Relaxed structures: Hf2Co12P7

One point defect at a time was put into Hf2Co12P7: P vacancy (site 1 of 3); Co vacancy (site 1 of 4); Co vacancy (site 4 of 4). The perfect cell has 42 atoms. Its lattice was held, and the atoms relaxed.

Hf2Co12P7 (P-6), spin-polarized, relaxed in r2SCAN:
{"group": "P-6", "cell": {"a": 8.828, "c": 3.526}, "sites": [["Co", "3j", 0.104, 0.3969, 0], ["Co", "3j", 0.3915, 0.2137, 0], ["Co", "3k", 0.0508, 0.7711, 0.5], ["Co", "3k", 0.5339, 0.0992, 0.5], ["Hf", "1a", 0, 0, 0], ["Hf", "1d", "1/3", "2/3", 0.5], ["P", "1e", "2/3", "1/3", 0], ["P", "3j", 0.0784, 0.6278, 0], ["P", "3k", 0.2576, 0.0421, 0.5]]}

A neutral P vacancy (site 1 of 3) in Hf2Co12P7 (P-6), 42-atom cell, spin-polarized, relaxed in r2SCAN:
{"group": "P-6", "cell": {"a": 8.828, "c": 7.052}, "sites": [["Co", "3j", 0.0984, 0.3933, 0], ["Co", "3j", 0.4035, 0.2195, 0], ["Co", "3k", 0.1026, 0.3971, 0.5], ["Co", "3k", 0.3892, 0.2142, 0.5], ["Co", "6l", 0.0523, 0.7714, 0.2498], ["Co", "6l", 0.5414, 0.1113, 0.2547], ["Hf", "1a", 0, 0, 0], ["Hf", "1b", 0, 0, 0.5], ["Hf", "2h", "1/3", "2/3", 0.2481], ["P", "1f", "2/3", "1/3", 0.5], ["P", "3j", 0.0745, 0.626, 0], ["P", "3k", 0.0801, 0.6293, 0.5], ["P", "6l", 0.2601, 0.045, 0.2494]]}

A neutral P vacancy (site 1 of 3) in Hf2Co12P7 (P-6), 42-atom cell, spin-polarized, relaxed in PBEsol:
{"group": "P-6", "cell": {"a": 8.801, "c": 6.972}, "sites": [["Co", "3j", 0.1058, 0.3962, 0], ["Co", "3j", 0.4001, 0.2148, 0], ["Co", "3k", 0.1067, 0.3958, 0.5], ["Co", "3k", 0.3895, 0.2124, 0.5], ["Co", "6l", 0.05, 0.7727, 0.2495], ["Co", "6l", 0.5327, 0.0939, 0.2571], ["Hf", "1a", 0, 0, 0], ["Hf", "1b", 0, 0, 0.5], ["Hf", "2h", "1/3", "2/3", 0.2472], ["P", "1f", "2/3", "1/3", 0.5], ["P", "3j", 0.0676, 0.6197, 0], ["P", "3k", 0.0767, 0.6249, 0.5], ["P", "6l", 0.2619, 0.0445, 0.2474]]}

A neutral Co vacancy (site 1 of 4) in Hf2Co12P7 (P-6), 42-atom cell, spin-polarized, relaxed in r2SCAN:
41
Lattice="0 0 7.0523 8.8278 0 0 -4.4139 7.6451 0" pbc="T T T"
Co 6.213 1.373 0
Co 2.49 1.653 0
P 4.435 2.54 0
P 1.165 3.404 0
Co 4.582 4.65 0
P -2.058 4.772 0
Co 2.182 5.38 0
Co -1.372 6.872 0
P 0.784 7.055 0
Hf 4.407 7.641 0
Co 4.283 0.811 1.746
P 7.512 1.669 1.745
Hf -0.031 5.051 1.731
P 2.097 0.335 1.766
Co 0.789 2.148 1.775
Co 6.04 3.341 1.772
Co 2.953 3.548 1.757
P 3.642 5.666 1.753
Co -2.96 5.913 1.76
Co 2.157 7.244 1.754
Hf 8.823 0.001 3.526
Co 6.172 1.332 3.526
Co 2.537 1.628 3.526
P 4.438 2.55 3.526
Co -0.829 3.036 3.526
P 1.307 3.435 3.526
Co 4.569 4.662 3.526
P -2.084 4.8 3.526
Co 2.198 5.394 3.526
Co -1.365 6.849 3.526
P 0.777 7.032 3.526
P 2.097 0.335 5.286
Co 4.283 0.811 5.306
P 7.512 1.669 5.308
Co 0.789 2.148 5.278
Co 6.04 3.341 5.28
Co 2.953 3.548 5.295
Hf -0.031 5.051 5.322
P 3.642 5.666 5.299
Co -2.96 5.913 5.292
Co 2.157 7.244 5.298

A neutral Co vacancy (site 1 of 4) in Hf2Co12P7 (P-6), 42-atom cell, spin-polarized, relaxed in PBEsol:
41
Lattice="0 0 6.9721 8.8007 0 0 -4.4004 7.6217 0" pbc="T T T"
Co 6.194 1.369 0
Co 2.465 1.644 0
P 4.407 2.539 0
P 1.179 3.403 0
P -2.047 4.692 0
Co 4.569 4.655 0
Co 2.166 5.377 0
Co -1.376 6.819 0
P 0.766 7.054 0
Hf 4.399 7.62 0
P 2.106 0.332 1.746
Co 4.275 0.774 1.723
P 7.483 1.69 1.718
Co 6.034 3.335 1.736
Co 2.957 3.523 1.731
Hf -0.032 5.036 1.714
P 3.621 5.632 1.738
Co -2.961 5.899 1.734
Co 2.172 7.239 1.734
Co 0.786 2.134 1.754
Hf 8.794 0.01 3.486
Co 6.151 1.342 3.486
Co 2.511 1.623 3.486
P 4.409 2.554 3.486
Co -0.809 3.03 3.486
P 1.33 3.435 3.486
Co 4.557 4.671 3.486
P -2.093 4.757 3.486
Co 2.174 5.399 3.486
Co -1.369 6.804 3.486
P 0.759 7.039 3.486
P 2.106 0.332 5.226
Co 4.275 0.774 5.249
Co 0.786 2.134 5.218
Co 6.034 3.335 5.236
Co 2.957 3.523 5.241
P 3.621 5.632 5.234
Co -2.961 5.899 5.238
Co 2.172 7.239 5.238
P 7.483 1.69 5.254
Hf -0.032 5.036 5.258

A neutral Co vacancy (site 4 of 4) in Hf2Co12P7 (P-6), 42-atom cell, spin-polarized, relaxed in r2SCAN:
41
Lattice="0 0 7.0523 8.8278 0 0 -4.4139 7.6451 0" pbc="T T T"
Hf 0.024 0.008 0.021
P 4.412 2.534 0.033
Co -0.84 3.038 0.005
P 1.295 3.451 0.007
Co 4.578 4.655 0.006
Co 2.21 5.407 0
P 0.76 7.062 0.033
P 2.232 0.338 1.763
P 7.475 1.633 1.763
Co 0.789 2.129 1.763
Co 5.988 3.291 1.763
Co 2.986 3.546 1.763
Hf 0.006 5.118 1.763
P 3.656 5.68 1.763
Co -2.927 5.9 1.763
Co 2.145 7.239 1.763
Hf 0.024 0.008 3.505
Co 2.492 1.654 3.54
P 4.412 2.534 3.494
Co -0.84 3.038 3.521
P 1.295 3.451 3.519
Co 4.578 4.655 3.52
P -2.081 4.798 3.532
Co 2.21 5.407 3.526
P 0.76 7.062 3.493
Co 6.163 1.349 3.56
Co -1.388 6.84 3.557
P 2.083 0.329 5.289
Co 4.268 0.757 5.289
P 7.504 1.642 5.289
Co 0.769 2.152 5.289
Co 6 3.308 5.289
Co 2.959 3.56 5.289
Hf 0.006 5.108 5.289
P 3.642 5.676 5.289
Co -2.991 5.891 5.289
Co 2.16 7.249 5.289
Co 6.163 1.349 7.019
Co 2.492 1.654 7.038
P -2.081 4.798 7.047
Co -1.388 6.84 7.022

A neutral Co vacancy (site 4 of 4) in Hf2Co12P7 (P-6), 42-atom cell, spin-polarized, relaxed in PBEsol:
41
Lattice="0 0 6.9721 8.8007 0 0 -4.4004 7.6217 0" pbc="T T T"
Hf 0.026 0.005 0.018
P 4.401 2.539 0.007
Co -0.825 3.027 0.013
P 1.311 3.444 0.008
Co 4.567 4.658 0.01
P 0.743 7.057 0.029
P 2.249 0.335 1.743
P 7.444 1.625 1.743
Co 0.782 2.099 1.743
Co 5.974 3.271 1.743
Co 2.948 3.542 1.743
Hf 0.008 5.104 1.743
P 3.641 5.654 1.743
Co -2.921 5.889 1.743
Co 2.137 7.212 1.743
Hf 0.026 0.005 3.468
Co 6.145 1.341 3.513
Co 2.479 1.646 3.489
P 4.401 2.539 3.479
Co -0.825 3.027 3.473
P 1.311 3.444 3.478
Co 4.567 4.658 3.476
P -2.084 4.76 3.493
Co 2.191 5.4 3.49
Co -1.39 6.811 3.518
P 0.743 7.057 3.457
P 2.092 0.337 5.229
Co 4.266 0.745 5.229
P 7.471 1.655 5.229
Co 0.762 2.144 5.229
Co 5.984 3.3 5.229
Co 2.954 3.54 5.229
Hf 0.002 5.09 5.229
P 3.629 5.643 5.229
Co -2.984 5.879 5.229
Co 2.176 7.233 5.229
Co 6.145 1.341 6.946
Co -1.39 6.811 6.94
Co 2.479 1.646 6.969
P -2.084 4.76 6.966
Co 2.191 5.4 6.968
